Relaxed crystal structures

LuPtAl (Pnma), relaxed in r2SCAN:
{"group": "Pnma", "cell": {"a": 6.728, "b": 4.353, "c": 7.663}, "sites": [["Lu", "4c", 0.0276, 0.25, 0.1813], ["Pt", "4c", 0.2691, 0.25, 0.8818], ["Al", "4c", 0.1454, 0.25, 0.5625]]}

ScPtAl (Pnma), relaxed in PBEsol:
{"group": "Pnma", "cell": {"a": 6.394, "b": 4.29, "c": 7.516}, "sites": [["Sc", "4c", 0.0251, 0.25, 0.1846], ["Pt", "4c", 0.2605, 0.25, 0.8869], ["Al", "4c", 0.1528, 0.25, 0.5631]]}

RhBeAl (Pnma), relaxed in r2SCAN:
{"group": "Pnma", "cell": {"a": 5.143, "b": 3.926, "c": 7.064}, "sites": [["Al", "4c", -0.024, 0.25, 0.2274], ["Rh", "4c", 0.3049, 0.25, 0.9247], ["Be", "4c", 0.2748, 0.25, 0.5922]]}

TiRuBe (Pnma), no spin, relaxed in r2SCAN:
{"group": "Pnma", "cell": {"a": 5.494, "b": 4.095, "c": 6.821}, "sites": [["Ti", "4c", 0.005, 0.25, 0.2014], ["Ru", "4c", 0.3052, 0.25, 0.9303], ["Be", "4c", 0.2222, 0.25, 0.5957]]}

ScPtAl (P-62m), relaxed in r2SCAN:
{"group": "P-62m", "cell": {"a": 7.031, "c": 3.68}, "sites": [["Sc", "3f", 0.4086, 0, 0], ["Pt", "1a", 0, 0, 0], ["Pt", "2d", "1/3", "2/3", 0.5], ["Al", "3g", 0.7446, 0, 0.5]]}

ScPtAl (P-6m2), relaxed in r2SCAN:
{"group": "P-6m2", "cell": {"a": 4.337, "c": 3.253}, "sites": [["Sc", "1a", 0, 0, 0], ["Pt", "1f", "2/3", "1/3", 0.5], ["Al", "1d", "1/3", "2/3", 0.5]]}

ScAuAl (P-6m2), no spin, relaxed in r2SCAN:
{"group": "P-6m2", "cell": {"a": 4.406, "c": 6.641}, "sites": [["Sc", "1a", 0, 0, 0], ["Sc", "1b", 0, 0, 0.5], ["Au", "2h", "1/3", "2/3", 0.239], ["Al", "2i", "2/3", "1/3", 0.2771]]}
